Relaxed structures: R-3m Sb2Te3(0001) on Pmn21 Ag3PS4(010)

6 cells of Sb2Te3(0001) on 2 of Ag3PS4(010), with [10-10] along [100]; the film is strained by +1.9% and +1.0% in the plane and −1.7% along its normal. The learned potential PET-MAD placed the film on the substrate, for up to three pairs of terminations. DFT then relaxed up to 6 Å on each side of the interface, with the rest of the substrate held and the rest of the film rigid, and the same atoms of each slab alone.

The interface (48 Ag, 16 P, 64 S, 36 Sb and 54 Te atoms), relaxed in r2SCAN+rVV10:
218
Lattice="0 7.5571 0 -12.9774 0 0 0 0 69.12" pbc="T T F"
S -6.92 2.116 6.617
S -0.432 2.116 6.617
S -6.921 5.45 6.624
S -0.432 5.45 6.624
Ag -9.123 1.743 7.596
Ag -2.635 1.743 7.596
Ag -9.127 5.804 7.607
Ag -2.638 5.804 7.607
P -12.803 3.782 7.66
S -10.75 3.775 7.66
P -6.315 3.782 7.66
S -4.261 3.775 7.66
Ag -6.659 0.006 8.079
Ag -0.17 0.006 8.079
S -10.489 0 8.669
S -4 0 8.669
S -7.201 3.778 9.554
S -0.712 3.778 9.554
Ag -9.858 3.776 10.055
Ag -3.369 3.776 10.055
P -9.559 0 10.515
P -3.07 0 10.515
S -7.51 7.554 10.493
S -1.022 7.554 10.493
Ag -12.65 2.185 11.166
Ag -6.161 2.185 11.166
Ag -12.65 5.371 11.167
Ag -6.161 5.371 11.167
S -10.201 1.675 11.524
S -3.712 1.675 11.524
S -10.201 5.882 11.524
S -3.712 5.882 11.524
S -6.957 2.103 13.652
S -0.468 2.103 13.652
S -6.957 5.454 13.652
S -0.468 5.454 13.652
Ag -9.396 1.687 13.97
Ag -2.907 1.687 13.97
Ag -9.396 5.87 13.97
Ag -2.907 5.87 13.97
P -12.811 3.778 14.677
S -10.771 3.778 14.694
P -6.322 3.778 14.677
S -4.282 3.778 14.694
Ag -6.51 0 15.013
Ag -0.021 0 15.013
S -10.432 0 15.492
S -3.943 0 15.492
S -7.188 3.778 16.539
S -0.699 3.778 16.539
Ag -9.754 3.778 17.018
Ag -3.265 3.778 17.018
S -7.527 0 17.337
S -1.038 0 17.337
P -9.566 0 17.354
P -3.078 0 17.354
Ag -12.64 2.092 18.06
Ag -6.152 2.092 18.06
Ag -12.64 5.465 18.06
Ag -6.152 5.465 18.06
S -10.201 1.675 18.378
S -3.712 1.675 18.378
S -10.201 5.882 18.378
S -3.712 5.882 18.378
S -6.957 2.103 20.507
S -0.468 2.103 20.507
S -6.957 5.454 20.507
S -0.468 5.454 20.507
Ag -9.396 1.687 20.825
Ag -2.907 1.687 20.825
Ag -9.396 5.87 20.825
Ag -2.907 5.87 20.825
P -12.811 3.778 21.531
S -10.771 3.778 21.549
P -6.322 3.778 21.531
S -4.282 3.778 21.549
Ag -6.51 0 21.867
Ag -0.021 0 21.867
S -10.432 0 22.347
S -3.943 0 22.347
S -7.188 3.778 23.393
S -0.699 3.778 23.393
Ag -9.754 3.778 23.873
Ag -3.265 3.778 23.873
P -9.566 0 24.209
S -7.527 0 24.191
P -3.078 0 24.209
S -1.038 0 24.191
Ag -12.64 2.092 24.915
Ag -6.152 2.092 24.915
Ag -12.64 5.465 24.915
Ag -6.152 5.465 24.915
S -10.201 1.675 25.233
S -3.712 1.675 25.233
S -10.201 5.882 25.233
S -3.712 5.882 25.233
S -6.957 2.103 27.361
S -0.468 2.103 27.361
S -6.957 5.454 27.361
S -0.468 5.454 27.361
Ag -2.91 1.642 27.689
Ag -9.396 1.657 27.69
Ag -9.399 5.924 27.697
Ag -2.906 5.921 27.699
P -12.815 3.773 28.398
S -10.769 3.785 28.364
P -6.317 3.78 28.383
S -4.271 3.781 28.394
Ag -6.559 0.005 28.76
Ag -0.12 7.541 28.768
S -10.478 0.021 29.207
S -3.934 0.007 29.261
S -7.229 3.792 30.238
S -0.722 3.757 30.258
Ag -9.877 3.787 30.727
Ag -3.348 3.769 30.779
P -9.611 0.011 31.084
P -3.053 0.042 31.142
S -0.991 0.196 31.148
S -7.542 7.495 31.102
Ag -6.009 1.947 31.377
Ag -5.867 5.516 31.391
Ag -12.558 5.656 31.4
S -10.12 1.714 32.117
Ag -12.581 2.294 32.095
S -10.207 5.872 32.098
S -3.721 1.691 32.192
S -3.591 5.893 32.175
Te -12.906 3.673 34.673
Te -8.547 3.774 34.842
Te -4.306 3.78 34.895
Te -6.425 7.531 34.863
Te -2.049 7.543 34.935
Te -10.788 7.549 34.984
Sb -10.743 2.52 36.462
Sb -6.439 2.493 36.55
Sb -2.093 2.503 36.462
Sb -8.571 6.272 36.566
Sb -4.266 6.297 36.559
Sb -12.911 6.361 36.642
Te -12.912 1.217 38.459
Te -8.604 1.252 38.499
Te -4.239 1.26 38.491
Te -10.736 5.024 38.541
Te -6.417 5.011 38.507
Te -2.113 5.014 38.535
Sb -12.911 3.753 40.468
Sb -8.585 3.753 40.468
Sb -4.26 3.753 40.468
Sb -10.748 7.532 40.468
Sb -6.423 7.532 40.468
Sb -2.097 7.532 40.468
Te -10.748 2.491 42.142
Te -6.422 2.491 42.142
Te -2.096 2.491 42.142
Te -12.911 6.269 42.142
Te -8.585 6.269 42.142
Te -4.259 6.269 42.142
Te -12.911 1.25 45.103
Te -8.585 1.25 45.103
Te -4.259 1.25 45.103
Te -10.748 5.028 45.103
Te -6.422 5.028 45.103
Te -2.096 5.028 45.103
Sb -12.911 3.765 46.777
Sb -8.585 3.765 46.777
Sb -4.26 3.765 46.777
Sb -10.748 7.544 46.777
Sb -6.423 7.544 46.777
Sb -2.097 7.544 46.777
Te -10.748 2.5 48.721
Te -6.422 2.5 48.721
Te -2.096 2.5 48.721
Te -12.911 6.279 48.721
Te -8.585 6.279 48.721
Te -4.259 6.279 48.721
Sb -12.911 1.234 50.666
Sb -8.585 1.234 50.666
Sb -4.26 1.234 50.666
Sb -10.748 5.013 50.666
Sb -6.423 5.013 50.666
Sb -2.097 5.013 50.666
Te -12.911 3.75 52.34
Te -8.585 3.75 52.34
Te -4.259 3.75 52.34
Te -10.748 7.529 52.34
Te -6.422 7.529 52.34
Te -2.096 7.529 52.34
Te -10.748 2.509 55.301
Te -6.422 2.509 55.301
Te -2.096 2.509 55.301
Te -12.911 6.288 55.301
Te -8.585 6.288 55.301
Te -4.259 6.288 55.301
Sb -12.911 1.246 56.976
Sb -8.585 1.246 56.976
Sb -4.26 1.246 56.976
Sb -10.748 5.025 56.976
Sb -6.423 5.025 56.976
Sb -2.097 5.025 56.976
Te -12.909 3.755 58.917
Te -8.583 3.755 58.917
Te -4.257 3.755 58.917
Te -10.746 7.534 58.917
Te -6.42 7.534 58.917
Te -2.094 7.534 58.917
Sb -10.745 2.487 60.868
Sb -6.419 2.487 60.868
Sb -2.093 2.487 60.868
Sb -12.908 6.265 60.868
Sb -8.582 6.265 60.868
Sb -4.256 6.265 60.868
Te -12.906 1.218 62.532
Te -8.581 1.218 62.532
Te -4.255 1.218 62.532
Te -10.744 4.997 62.532
Te -6.418 4.997 62.532
Te -2.092 4.997 62.532

The strained slab of R-3m Sb2Te3(0001) alone (36 Sb and 54 Te atoms), relaxed in r2SCAN+rVV10:
90
Lattice="0 7.5571 0 -12.9774 0 0 0 0 40.96" pbc="T T F"
Te -12.907 3.774 6.667
Te -8.581 3.774 6.671
Te -4.255 3.773 6.669
Te -10.745 7.552 6.67
Te -6.419 7.551 6.669
Te -2.094 7.554 6.669
Sb -10.743 2.511 8.336
Sb -6.416 2.51 8.336
Sb -2.091 2.512 8.337
Sb -12.906 6.289 8.336
Sb -8.58 6.29 8.337
Sb -4.255 6.289 8.336
Te -12.906 1.24 10.287
Te -8.581 1.24 10.287
Te -4.258 1.241 10.289
Te -10.745 5.018 10.287
Te -6.418 5.017 10.288
Te -2.093 5.019 10.287
Sb -12.91 3.743 12.228
Sb -8.584 3.743 12.228
Sb -4.258 3.743 12.228
Sb -10.747 7.521 12.228
Sb -6.421 7.521 12.228
Sb -2.095 7.521 12.228
Te -10.746 2.48 13.902
Te -6.421 2.48 13.902
Te -2.095 2.48 13.902
Te -12.909 6.259 13.902
Te -8.584 6.259 13.902
Te -4.258 6.259 13.902
Te -12.909 1.239 16.863
Te -8.584 1.239 16.863
Te -4.258 1.239 16.863
Te -10.746 5.018 16.863
Te -6.421 5.018 16.863
Te -2.095 5.018 16.863
Sb -12.91 3.755 18.537
Sb -8.584 3.755 18.537
Sb -4.258 3.755 18.537
Sb -10.747 7.533 18.537
Sb -6.421 7.533 18.537
Sb -2.095 7.533 18.537
Te -10.746 2.49 20.482
Te -6.421 2.49 20.482
Te -2.095 2.49 20.482
Te -12.909 6.268 20.482
Te -8.584 6.268 20.482
Te -4.258 6.268 20.482
Sb -12.91 1.224 22.427
Sb -8.584 1.224 22.427
Sb -4.258 1.224 22.427
Sb -10.747 5.002 22.427
Sb -6.421 5.002 22.427
Sb -2.095 5.002 22.427
Te -12.909 3.74 24.1
Te -8.584 3.74 24.1
Te -4.258 3.74 24.1
Te -10.746 7.518 24.1
Te -6.421 7.518 24.1
Te -2.095 7.518 24.1
Te -10.746 2.498 27.062
Te -6.421 2.498 27.062
Te -2.095 2.498 27.062
Te -12.909 6.277 27.062
Te -8.584 6.277 27.062
Te -4.258 6.277 27.062
Sb -12.91 1.236 28.736
Sb -8.584 1.236 28.736
Sb -4.258 1.236 28.736
Sb -10.747 5.014 28.736
Sb -6.421 5.014 28.736
Sb -2.095 5.014 28.736
Te -12.907 3.745 30.677
Te -8.582 3.745 30.677
Te -4.256 3.745 30.677
Te -10.744 7.523 30.677
Te -6.419 7.523 30.677
Te -2.093 7.523 30.677
Sb -10.743 2.476 32.628
Sb -6.417 2.476 32.628
Sb -2.092 2.476 32.628
Sb -12.906 6.255 32.628
Sb -8.58 6.255 32.628
Sb -4.255 6.255 32.628
Te -12.905 1.208 34.293
Te -8.579 1.208 34.293
Te -4.253 1.208 34.293
Te -10.742 4.986 34.293
Te -6.416 4.986 34.293
Te -2.091 4.986 34.293
